Relaxed structures from a DFT study of Ni substituting for W at the Σ9 (114)[1-10] symmetric tilt grain boundary in bcc W; one Ni atom per 0.21 nm² of boundary, pulled along its normal at 0 K with the lateral lattice held, 34-site bicrystal 4.5 Å across at its narrowest with boundaries 13 Å apart

They can include metastable forms, forms that only their symmetry keeps from distorting, and reference structures, such as a clean host or a free molecule. Many lattices were held, and may come from another functional. Learned potentials proposed many of the starting structures, and made any amorphous part.

A periodic cell (2 Ni and 32 W atoms), relaxed in r2SCAN with the lattice held, which leaves a tensile stress of 11.8 GPa along z:
34
Lattice="4.4875 0 0 -2.2437 4.7597 0 0 0 26.1258" pbc="T T T"
Ni 3.363 2.345 0.058
W 1.12 4.384 0.285
W 1.119 1.985 1.373
W -1.125 4.074 1.953
W 3.363 1.401 2.774
W 1.12 3.542 3.555
W 1.12 0.893 4.326
W -1.125 3.016 5.073
W 3.363 0.37 5.839
W 1.12 2.483 6.619
W -1.124 4.601 7.373
W 3.363 1.961 8.135
W 1.119 4.086 8.888
W 1.119 1.424 9.691
W -1.125 3.563 10.438
W 3.363 0.896 11.185
W 1.119 3.106 11.847
Ni -1.125 2.419 13.121
W 1.119 0.378 13.35
W 1.119 2.778 14.436
W 3.363 0.689 15.016
W -1.125 3.362 15.837
W 1.119 1.221 16.618
W 1.119 3.87 17.389
W 3.363 1.746 18.136
W -1.124 4.393 18.902
W 1.119 2.28 19.682
W 3.363 0.162 20.436
W -1.124 2.802 21.198
W 1.12 0.677 21.951
W 1.12 3.339 22.754
W 3.363 1.2 23.501
W -1.124 3.867 24.248
W 1.119 1.657 24.91

A periodic cell (2 Ni and 32 W atoms), relaxed in r2SCAN with the lattice held, which leaves a tensile stress of 20.8 GPa along z:
34
Lattice="4.4875 0 0 -2.2437 4.7597 0 0 0 26.9096" pbc="T T T"
Ni -1.123 2.415 0.043
W 1.12 4.473 0.48
W 1.121 2.013 1.411
W -1.124 4.085 2.062
W 3.364 1.419 2.867
W 1.12 3.551 3.685
W 1.12 0.919 4.462
W -1.124 3.04 5.229
W 3.363 0.398 6.005
W 1.12 2.511 6.809
W -1.124 4.63 7.575
W 3.363 1.992 8.352
W 1.119 4.119 9.119
W 1.119 1.464 9.938
W -1.125 3.599 10.718
W 3.362 0.918 11.449
W 1.119 3.122 12.175
Ni 3.361 2.341 13.498
W 1.118 0.283 13.935
W 1.118 2.743 14.867
W 3.362 0.671 15.517
W -1.126 3.337 16.322
W 1.118 1.205 17.14
W 1.118 3.837 17.917
W 3.362 1.716 18.684
W -1.125 4.358 19.46
W 1.118 2.245 20.263
W 3.362 0.126 21.03
W -1.125 2.764 21.807
W 1.119 0.637 22.574
W 1.119 3.291 23.393
W 3.363 1.157 24.173
W -1.124 3.838 24.904
W 1.119 1.634 25.63

A periodic cell (2 Ni and 32 W atoms), relaxed in r2SCAN with the lattice held, which leaves a tensile stress of 27.7 GPa along z:
34
Lattice="4.4875 0 0 -2.2437 4.7597 0 0 0 27.6933" pbc="T T T"
Ni -1.123 2.476 0.03
W 1.122 4.499 0.642
W 1.121 2.003 1.459
W -1.124 4.062 2.181
W 3.364 1.402 2.974
W 1.12 3.526 3.819
W 1.12 0.905 4.603
W -1.124 3.024 5.389
W 3.364 0.386 6.175
W 1.12 2.501 6.998
W -1.123 4.622 7.776
W 3.364 1.985 8.571
W 1.12 4.115 9.347
W 1.12 1.464 10.187
W -1.124 3.599 10.982
W 3.363 0.914 11.724
W 1.12 3.096 12.478
Ni 3.363 2.293 13.877
W 1.118 0.269 14.489
W 1.119 2.766 15.306
W 3.364 0.708 16.028
W -1.124 3.367 16.821
W 1.12 1.243 17.666
W 1.12 3.864 18.45
W 3.364 1.745 19.236
W -1.124 4.383 20.021
W 1.12 2.268 20.845
W 3.363 0.147 21.623
W -1.124 2.785 22.418
W 1.12 0.654 23.194
W 1.12 3.304 24.034
W 3.364 1.17 24.829
W -1.123 3.855 25.57
W 1.12 1.672 26.324

A periodic cell (2 Ni and 32 W atoms), relaxed in r2SCAN with the lattice held, which leaves a tensile stress of 31.4 GPa along z:
34
Lattice="4.4875 0 0 -2.2437 4.7597 0 0 0 28.4771" pbc="T T T"
W 1.124 4.445 0.838
W 1.123 1.934 1.551
W -1.121 3.978 2.322
W 3.365 1.326 3.116
W 1.121 3.445 3.973
W 1.121 0.829 4.761
W -1.124 2.949 5.559
W 3.364 0.312 6.351
W 1.12 2.432 7.188
W -1.124 4.555 7.972
W 3.363 1.917 8.779
W 1.119 4.051 9.56
W 1.119 1.401 10.421
W -1.125 3.533 11.209
W 3.361 0.855 11.972
W 1.119 3.012 12.723
Ni 3.364 2.251 14.218
W 1.12 0.327 15.076
W 1.12 2.837 15.789
W 3.365 0.793 16.56
W -1.122 3.445 17.354
W 1.122 1.325 18.211
W 1.123 3.942 18.999
W 3.368 1.822 19.797
W -1.12 4.459 20.589
W 1.124 2.34 21.427
W 3.368 0.217 22.211
W -1.119 2.854 23.018
W 1.125 0.721 23.799
W 1.125 3.371 24.661
W 3.369 1.239 25.449
W -1.117 3.917 26.212
W 1.124 1.761 26.963
Ni -1.12 2.522 28.453

A periodic cell (2 Ni and 32 W atoms), relaxed in PBEsol with the lattice held, which leaves a tensile stress of 11.7 GPa along z:
34
Lattice="4.4637 0 0 -2.2319 4.7345 0 0 0 25.9875" pbc="T T T"
Ni 3.347 2.326 0.057
W 1.115 4.344 0.25
W 1.116 1.94 1.359
W -1.116 4.026 1.95
W 3.347 1.363 2.751
W 1.116 3.496 3.527
W 1.116 0.86 4.297
W -1.117 2.971 5.04
W 3.347 0.338 5.803
W 1.115 2.44 6.575
W -1.117 4.548 7.327
W 3.346 1.92 8.087
W 1.114 4.031 8.835
W 1.114 1.385 9.628
W -1.118 3.514 10.376
W 3.346 0.857 11.123
W 1.114 3.039 11.775
Ni -1.118 2.401 13.051
W 1.114 0.384 13.244
W 1.114 2.788 14.353
W 3.346 0.701 14.944
W -1.118 3.365 15.745
W 1.114 1.232 16.521
W 1.114 3.868 17.291
W 3.346 1.757 18.034
W -1.117 4.39 18.796
W 1.114 2.287 19.569
W 3.347 0.18 20.321
W -1.117 2.808 21.081
W 1.115 0.696 21.828
W 1.115 3.343 22.622
W 3.347 1.214 23.37
W -1.116 3.871 24.116
W 1.115 1.689 24.768

A periodic cell (2 Ni and 32 W atoms), relaxed in PBEsol with the lattice held, which leaves a tensile stress of 20.7 GPa along z:
34
Lattice="4.4637 0 0 -2.2319 4.7345 0 0 0 26.7671" pbc="T T T"
Ni -1.123 2.399 0.04
W 1.108 4.406 0.445
W 1.108 1.945 1.394
W -1.123 4.014 2.064
W 3.34 1.36 2.845
W 1.109 3.484 3.658
W 1.109 0.864 4.434
W -1.124 2.971 5.199
W 3.34 0.342 5.971
W 1.109 2.445 6.766
W -1.124 4.552 7.529
W 3.34 1.926 8.308
W 1.108 4.039 9.069
W 1.108 1.399 9.878
W -1.124 3.522 10.653
W 3.339 0.856 11.394
W 1.108 3.023 12.101
Ni 3.338 2.334 13.424
W 1.106 0.328 13.824
W 1.107 2.787 14.777
W 3.339 0.718 15.446
W -1.125 3.371 16.229
W 1.106 1.247 17.04
W 1.106 3.867 17.817
W 3.339 1.76 18.581
W -1.125 4.389 19.354
W 1.107 2.286 20.149
W 3.339 0.178 20.911
W -1.125 2.804 21.69
W 1.107 0.692 22.452
W 1.107 3.331 23.26
W 3.339 1.209 24.035
W -1.124 3.874 24.776
W 1.107 1.708 25.483

A periodic cell (2 Ni and 32 W atoms), relaxed in PBEsol with the lattice held, which leaves a tensile stress of 27.7 GPa along z:
34
Lattice="4.4637 0 0 -2.2319 4.7345 0 0 0 27.5467" pbc="T T T"
Ni -1.125 2.446 0.021
W 1.11 4.404 0.61
W 1.108 1.905 1.438
W -1.124 3.96 2.181
W 3.34 1.314 2.958
W 1.109 3.432 3.793
W 1.108 0.822 4.577
W -1.124 2.927 5.361
W 3.34 0.301 6.145
W 1.108 2.407 6.958
W -1.123 4.516 7.733
W 3.34 1.89 8.53
W 1.108 4.005 9.303
W 1.108 1.369 10.128
W -1.124 3.491 10.917
W 3.339 0.826 11.675
W 1.108 2.965 12.413
Ni 3.338 2.278 13.794
W 1.103 0.32 14.386
W 1.106 2.82 15.212
W 3.337 0.765 15.956
W -1.126 3.411 16.732
W 1.105 1.294 17.567
W 1.105 3.904 18.351
W 3.337 1.799 19.135
W -1.127 4.424 19.919
W 1.105 2.319 20.732
W 3.337 0.209 21.506
W -1.127 2.836 22.304
W 1.105 0.721 23.077
W 1.105 3.357 23.901
W 3.337 1.234 24.69
W -1.126 3.901 25.449
W 1.105 1.761 26.186

A periodic cell (2 Ni and 32 W atoms), relaxed in PBEsol with the lattice held, which leaves a tensile stress of 31.8 GPa along z:
34
Lattice="4.4637 0 0 -2.2319 4.7345 0 0 0 28.3264" pbc="T T T"
W 1.107 4.307 0.799
W 1.106 1.789 1.514
W -1.126 3.827 2.307
W 3.337 1.189 3.099
W 1.106 3.301 3.936
W 1.105 0.693 4.728
W -1.127 2.8 5.528
W 3.336 0.177 6.319
W 1.105 2.286 7.146
W -1.127 4.398 7.926
W 3.336 1.771 8.74
W 1.104 3.888 9.521
W 1.104 1.253 10.362
W -1.128 3.377 11.145
W 3.335 0.715 11.931
W 1.105 2.84 12.678
Ni 3.337 2.22 14.08
W 1.103 0.412 14.964
W 1.104 2.929 15.68
W 3.336 0.892 16.472
W -1.127 3.529 17.264
W 1.105 1.418 18.101
W 1.105 4.026 18.893
W 3.338 1.919 19.693
W -1.126 4.543 20.484
W 1.106 2.433 21.311
W 3.338 0.321 22.092
W -1.126 2.949 22.905
W 1.107 0.833 23.687
W 1.106 3.467 24.527
W 3.339 1.344 25.31
W -1.124 4.005 26.097
W 1.106 1.881 26.844
Ni -1.126 2.499 28.244

A periodic cell (2 Ni and 32 W atoms), relaxed in RPBE with the lattice held, which leaves a tensile stress of 9.7 GPa along z:
34
Lattice="4.5238 0 0 -2.2619 4.7982 0 0 0 26.3371" pbc="T T T"
Ni 3.391 2.37 0.051
W 1.13 4.426 0.319
W 1.129 1.988 1.384
W -1.132 4.095 1.985
W 3.391 1.396 2.794
W 1.13 3.555 3.587
W 1.13 0.885 4.36
W -1.133 3.024 5.112
W 3.391 0.356 5.882
W 1.13 2.485 6.666
W -1.132 4.621 7.424
W 3.391 1.959 8.192
W 1.129 4.099 8.947
W 1.129 1.415 9.755
W -1.132 3.57 10.51
W 3.391 0.869 11.253
W 1.13 3.093 11.926
Ni -1.133 2.417 13.219
W 1.128 0.36 13.489
W 1.128 2.799 14.552
W 3.39 0.692 15.154
W -1.134 3.391 15.962
W 1.128 1.232 16.755
W 1.127 3.902 17.528
W 3.39 1.763 18.281
W -1.134 4.431 19.05
W 1.128 2.302 19.835
W 3.39 0.167 20.592
W -1.134 2.829 21.361
W 1.128 0.688 22.116
W 1.128 3.373 22.924
W 3.39 1.217 23.679
W -1.133 3.918 24.422
W 1.128 1.694 25.095

A periodic cell (2 Ni and 32 W atoms), relaxed in RPBE with the lattice held, which leaves a tensile stress of 17.9 GPa along z:
34
Lattice="4.5238 0 0 -2.2619 4.7982 0 0 0 27.1272" pbc="T T T"
Ni -1.135 2.445 0.034
W 1.127 4.489 0.505
W 1.126 1.995 1.423
W -1.136 4.085 2.102
W 3.388 1.395 2.892
W 1.126 3.543 3.719
W 1.126 0.889 4.5
W -1.137 3.024 5.272
W 3.388 0.36 6.052
W 1.126 2.49 6.858
W -1.136 4.625 7.628
W 3.388 1.965 8.413
W 1.126 4.105 9.182
W 1.126 1.428 10.005
W -1.136 3.578 10.79
W 3.387 0.866 11.524
W 1.126 3.076 12.253
Ni 3.388 2.341 13.598
W 1.126 0.297 14.069
W 1.126 2.79 14.987
W 3.388 0.701 15.666
W -1.135 3.391 16.456
W 1.126 1.243 17.283
W 1.126 3.897 18.064
W 3.389 1.762 18.836
W -1.135 4.426 19.615
W 1.126 2.296 20.422
W 3.388 0.161 21.191
W -1.135 2.821 21.977
W 1.127 0.681 22.746
W 1.126 3.359 23.569
W 3.388 1.209 24.353
W -1.135 3.92 25.087
W 1.126 1.71 25.816

A periodic cell (2 Ni and 32 W atoms), relaxed in RPBE with the lattice held, which leaves a tensile stress of 24.0 GPa along z:
34
Lattice="4.5238 0 0 -2.2619 4.7982 0 0 0 27.9173" pbc="T T T"
Ni -1.131 2.493 0.004
W 1.133 4.477 0.671
W 1.131 1.95 1.471
W -1.131 4.023 2.223
W 3.393 1.341 3.006
W 1.132 3.481 3.856
W 1.131 0.837 4.644
W -1.131 2.97 5.435
W 3.393 0.309 6.223
W 1.131 2.441 7.049
W -1.131 4.578 7.828
W 3.392 1.917 8.632
W 1.13 4.061 9.41
W 1.131 1.386 10.253
W -1.132 3.535 11.047
W 3.392 0.824 11.798
W 1.131 3.009 12.552
Ni 3.392 2.286 13.962
W 1.127 0.302 14.629
W 1.13 2.829 15.429
W 3.392 0.756 16.182
W -1.132 3.438 16.964
W 1.13 1.298 17.814
W 1.13 3.942 18.602
W 3.393 1.809 19.394
W -1.131 4.47 20.182
W 1.13 2.337 21.008
W 3.392 0.2 21.787
W -1.131 2.861 22.591
W 1.131 0.717 23.37
W 1.13 3.392 24.211
W 3.392 1.243 25.006
W -1.131 3.954 25.757
W 1.13 1.768 26.511

A periodic cell (2 Ni and 32 W atoms), relaxed in RPBE with the lattice held, which leaves a tensile stress of 20.7 GPa along z:
34
Lattice="4.5238 0 0 -2.2619 4.7982 0 0 0 28.7075" pbc="T T T"
W 1.131 3.901 1.016
W 1.132 1.439 1.757
W -1.131 3.469 2.479
W 3.393 0.815 3.274
W 1.13 2.929 4.094
W 1.13 0.279 4.886
W -1.132 2.419 5.673
W 1.129 4.563 6.446
W 1.129 1.899 7.264
W -1.133 4.039 8.03
W 3.391 1.374 8.83
W 1.129 3.52 9.596
W 1.129 0.843 10.448
W -1.134 2.993 11.201
W 3.389 0.265 11.986
W 1.129 2.466 12.682
Ni 3.389 1.843 14.034
W 1.127 0.858 15.347
W 1.127 3.327 16.073
W 3.39 1.299 16.814
W -1.134 3.954 17.602
W 1.128 1.842 18.422
W 1.129 4.494 19.213
W 3.391 2.356 20.001
W 1.129 0.214 20.774
W 1.129 2.881 21.592
W 3.391 0.742 22.358
W -1.132 3.409 23.159
W 1.13 1.264 23.923
W 1.13 3.944 24.777
W 3.392 1.797 25.531
W -1.131 4.525 26.311
W 1.13 2.329 27.008
Ni -1.13 2.971 28.371

A periodic cell (2 Ni and 32 W atoms), relaxed in RPBE with the lattice held, which leaves a tensile stress of 20.3 GPa along z:
34
Lattice="4.5238 0 0 -2.2619 4.7982 0 0 0 29.4976" pbc="T T T"
W 1.127 3.192 1.224
W 1.127 0.548 1.891
W -1.135 2.641 2.695
W 1.126 4.789 3.432
W 1.127 2.1 4.295
W -1.136 4.247 5.049
W 3.388 1.583 5.856
W 1.126 3.726 6.611
W 1.126 1.057 7.444
W -1.136 3.2 8.199
W 3.388 0.536 9.007
W 1.126 2.683 9.761
W -1.136 4.793 10.624
W 3.388 2.142 11.36
W 1.126 4.235 12.165
W 1.126 1.591 12.832
Ni 3.387 0.911 14.396
W 1.127 1.597 15.971
W 1.127 4.241 16.638
W 3.389 2.147 17.442
W 1.127 0 18.178
W 1.127 2.688 19.041
W 3.389 0.541 19.795
W -1.135 3.205 20.602
W 1.128 1.062 21.358
W 1.127 3.73 22.191
W 3.389 1.587 22.946
W -1.135 4.251 23.753
W 1.127 2.104 24.507
W 1.127 4.792 25.371
W -1.135 2.644 26.107
W 1.127 0.55 26.912
W 1.127 3.195 27.578
Ni -1.134 3.879 29.151

A periodic cell (2 Ni and 32 W atoms), relaxed in RPBE with the lattice held, which leaves a tensile stress of 20.7 GPa along z:
34
Lattice="4.5238 0 0 -2.2619 4.7982 0 0 0 30.2877" pbc="T T T"
W 1.126 3.212 1.412
W 1.124 0.542 2.051
W -1.137 2.652 2.872
W 1.124 4.794 3.604
W 1.124 2.106 4.473
W -1.138 4.254 5.222
W 3.385 1.59 6.033
W 1.123 3.733 6.786
W 1.123 1.062 7.623
W -1.139 3.205 8.377
W 3.384 0.54 9.188
W 1.122 2.689 9.937
W 1.122 0.002 10.806
W 3.384 2.143 11.538
W 1.122 4.255 12.36
W 1.121 1.584 12.994
Ni 3.384 0.705 14.769
W 1.122 1.583 16.576
W 1.124 4.253 17.21
W 3.385 2.139 18.031
W -1.138 4.796 18.763
W 1.124 2.685 19.632
W 3.386 0.535 20.382
W -1.137 3.198 21.191
W 1.125 1.054 21.946
W 1.125 3.724 22.783
W 3.387 1.58 23.537
W -1.136 4.242 24.347
W 1.127 2.092 25.096
W 1.127 4.779 25.966
W -1.135 2.637 26.699
W 1.127 0.524 27.518
W 1.128 3.192 28.153
Ni -1.139 4.067 29.964

A periodic cell (2 Ni and 32 W atoms), relaxed in RPBE with the lattice held, which leaves a tensile stress of 26.1 GPa along z:
34
Lattice="4.5238 0 0 -2.2619 4.7982 0 0 0 28.3124" pbc="T T T"
W 1.129 4.445 0.771
W 1.128 1.911 1.52
W -1.134 3.976 2.297
W 3.39 1.299 3.084
W 1.128 3.436 3.938
W 1.128 0.793 4.729
W -1.135 2.927 5.528
W 3.389 0.267 6.32
W 1.128 2.402 7.153
W -1.134 4.54 7.936
W 3.39 1.878 8.747
W 1.128 4.023 9.529
W 1.128 1.348 10.38
W -1.134 3.498 11.173
W 3.389 0.788 11.936
W 1.129 2.966 12.693
Ni 3.391 2.263 14.136
W 1.129 0.335 14.928
W 1.129 2.87 15.676
W 3.392 0.805 16.453
W -1.132 3.482 17.24
W 1.13 1.345 18.095
W 1.13 3.988 18.885
W 3.393 1.854 19.684
W -1.131 4.514 20.476
W 1.13 2.38 21.309
W 3.392 0.242 22.092
W -1.132 2.904 22.903
W 1.13 0.759 23.685
W 1.13 3.434 24.537
W 3.392 1.285 25.329
W -1.131 3.994 26.093
W 1.129 1.817 26.85
Ni -1.133 2.518 28.29

A periodic cell (2 Ni and 32 W atoms), relaxed in RPBE with the lattice held, which leaves a tensile stress of 26.6 GPa along z:
34
Lattice="4.5238 0 0 -2.2619 4.7982 0 0 0 28.5099" pbc="T T T"
W 1.126 4.399 0.828
W 1.126 1.869 1.558
W -1.136 3.928 2.336
W 3.386 1.253 3.129
W 1.124 3.387 3.982
W 1.124 0.744 4.774
W -1.138 2.879 5.575
W 3.385 0.219 6.368
W 1.124 2.354 7.203
W -1.139 4.492 7.986
W 3.385 1.83 8.799
W 1.123 3.975 9.582
W 1.123 1.3 10.437
W -1.139 3.449 11.225
W 3.384 0.737 11.996
W 1.124 2.914 12.751
Ni 3.387 2.241 14.19
W 1.124 0.381 15.088
W 1.125 2.911 15.816
W 3.387 0.852 16.593
W -1.136 3.527 17.387
W 1.126 1.392 18.24
W 1.127 4.035 19.032
W 3.389 1.9 19.833
W -1.134 4.559 20.626
W 1.127 2.423 21.461
W 3.389 0.285 22.244
W -1.135 2.947 23.057
W 1.128 0.802 23.84
W 1.127 3.477 24.696
W 3.389 1.327 25.483
W -1.133 4.038 26.256
W 1.127 1.862 27.009
Ni -1.135 2.536 28.451
